Relaxed point defects in NaSrSbSe3 (P1)

Each is one defect in a periodic cell, named by the atoms that it adds and removes. Nearby atoms may have rearranged, and its site needn't be the most stable one. Unless it was free, the lattice is the bulk crystal's, which may come from another functional.

One Se vacancy (Na8Sb8Se23Sr8, charge +2), relaxed in r2SCAN+rVV10:
47
Lattice="2.2783 -9.1685 -6.3075 -2.4064 9.2015 -6.3982 10.8742 2.8949 -6.2545" pbc="T T T"
Se 8.552 2.976 -16.925
Se 11.078 -0.018 -14.765
Sr 6.325 3.053 -14.738
Sr 10.615 2.972 -14.622
Se 6.202 -0.009 -14.488
Sb 4.111 0.166 -12.92
Se 8.622 -3.35 -12.599
Se 4.118 2.755 -12.592
Sb 8.165 6.218 -12.633
Se 8.531 8.811 -12.582
Sb 12.715 -5.99 -12.488
Se 8.513 2.729 -12.49
Sb 8.475 0.124 -12.399
Se 10.818 -0.075 -10.723
Na 1.947 3.339 -10.668
Se 2.034 6.225 -10.711
Na 2.139 -3.308 -10.642
Na 6.448 -3.077 -10.586
Se 6.414 6.095 -10.63
Na 6.359 9.115 -10.606
Na 10.792 -3.164 -10.52
Se 6.672 -0.047 -10.541
Na 6.322 3.028 -10.549
Sr -0.206 6.123 -8.565
Se 0.043 3.088 -8.463
Sr 4.175 6.063 -8.465
Sr 4.368 -6.129 -8.425
Sr 4.489 -0.005 -8.385
Se 4.331 3.037 -8.354
Sr 8.605 6.032 -8.42
Se 8.851 -3.103 -8.252
Se 4.412 -3.021 -8.311
Sr 8.786 -0.084 -8.33
Se 8.886 2.976 -8.24
Sb 1.915 -2.791 -6.478
Se 2.118 -0.188 -6.428
Sb 1.721 3.242 -6.381
Sb 6.226 -2.88 -6.273
Sb 6.047 3.223 -6.287
Se 1.941 5.854 -6.339
Se 2.144 -6.294 -6.228
Se 6.533 -0.29 -6.204
Se -0.02 2.987 -4.367
Na -0.047 0.048 -4.297
Na 4.298 0.036 -4.276
Se 4.333 3.074 -4.291
Se 2.375 -0.002 -2.037

One Se vacancy (Na8Sb8Se23Sr8), loosely relaxed in r2SCAN+rVV10:
47
Lattice="2.2783 -9.1685 -6.3075 -2.4064 9.2015 -6.3982 10.8742 2.8949 -6.2545" pbc="T T T"
Se 8.726 3.103 -16.905
Sr 6.481 3.032 -14.757
Se 6.581 -0.019 -14.634
Se 10.968 -0.043 -14.6
Sb 3.89 0.203 -12.684
Se 4.152 2.815 -12.735
Sb 12.806 -6.011 -12.575
Se 8.613 -3.359 -12.604
Sb 8.286 0.115 -12.609
Sb 8.252 6.248 -12.592
Se 8.46 8.858 -12.589
Se 8.606 2.72 -12.54
Na 2.111 3.109 -10.726
Se 2.037 6.075 -10.675
Se 6.424 6.084 -10.661
Na 6.473 -3.109 -10.555
Na 10.729 -3.135 -10.614
Na 2.065 -2.967 -10.595
Se 6.543 -0.021 -10.612
Se 2.15 0.114 -10.635
Na 6.335 3.023 -10.581
Na 6.28 9.17 -10.575
Se 11.005 -0.162 -10.532
Na 10.793 2.907 -10.498
Sr 4.385 -6.138 -8.612
Sr -0.146 6.089 -8.452
Sr 8.71 -0.077 -8.397
Sr 4.317 -0.023 -8.424
Sr -0.028 0.103 -8.405
Sr 8.582 6.025 -8.418
Sr 4.162 6.072 -8.439
Se 4.474 -3.061 -8.331
Se 4.319 3.044 -8.333
Se 8.831 2.992 -8.294
Se 8.829 -3.101 -8.231
Sb 1.416 3.292 -6.507
Se 2.21 -6.295 -6.296
Sb 6.231 -2.933 -6.329
Sb 1.845 -2.845 -6.318
Sb 6.061 3.187 -6.32
Se 1.951 5.88 -6.276
Se 6.478 -0.322 -6.236
Se 2.106 -0.234 -6.241
Se -0.22 3.111 -4.409
Se 4.505 3.005 -4.252
Na 4.317 -0.034 -4.222
Se 2.316 -0.029 -2.006

One Se vacancy (Na8Sb8Se23Sr8, charge +1, atomic moments summing to 0.4 μB), loosely relaxed in r2SCAN+rVV10:
47
Lattice="2.2783 -9.1685 -6.3075 -2.4064 9.2015 -6.3982 10.8742 2.8949 -6.2545" pbc="T T T"
Se 8.712 3.102 -16.897
Sr 6.426 3.008 -14.818
Se 6.551 -0.023 -14.655
Se 10.963 -0.075 -14.604
Sb 3.91 0.221 -12.662
Se 4.204 2.815 -12.683
Sb 8.138 6.235 -12.672
Se 8.628 -3.354 -12.625
Sb 8.262 0.123 -12.631
Se 8.57 2.727 -12.592
Se 8.445 8.833 -12.62
Sb 12.81 -6.016 -12.547
Na 2.136 3.1 -10.729
Se 2.013 6.076 -10.66
Se 6.492 6.055 -10.663
Na 6.474 -3.067 -10.57
Na 10.721 -3.133 -10.644
Na 2.049 -2.998 -10.597
Se 6.528 -0.022 -10.627
Se 2.153 0.112 -10.629
Na 6.39 2.997 -10.576
Na 6.283 9.166 -10.579
Se 10.982 -0.155 -10.535
Na 10.766 2.924 -10.517
Sr 4.42 -6.113 -8.473
Sr 4.185 6.079 -8.469
Sr -0.176 6.205 -8.475
Sr 8.683 -0.071 -8.405
Sr -0.03 0.026 -8.422
Sr 4.315 -0.015 -8.423
Sr 8.637 6.016 -8.416
Se 8.787 -3.111 -8.263
Se 4.474 -3.043 -8.331
Se 8.8 2.994 -8.263
Se 4.376 3.051 -8.336
Sb 1.824 -2.862 -6.311
Sb 6.178 -2.914 -6.318
Sb 6.111 3.206 -6.337
Sb 1.658 3.278 -6.349
Se 1.964 5.869 -6.294
Se 2.21 -6.301 -6.245
Se 2.096 -0.256 -6.249
Se 6.466 -0.313 -6.225
Se -0.045 3.091 -4.354
Se 4.363 3.034 -4.345
Na 4.303 -0.031 -4.227
Se 2.317 0.023 -1.991
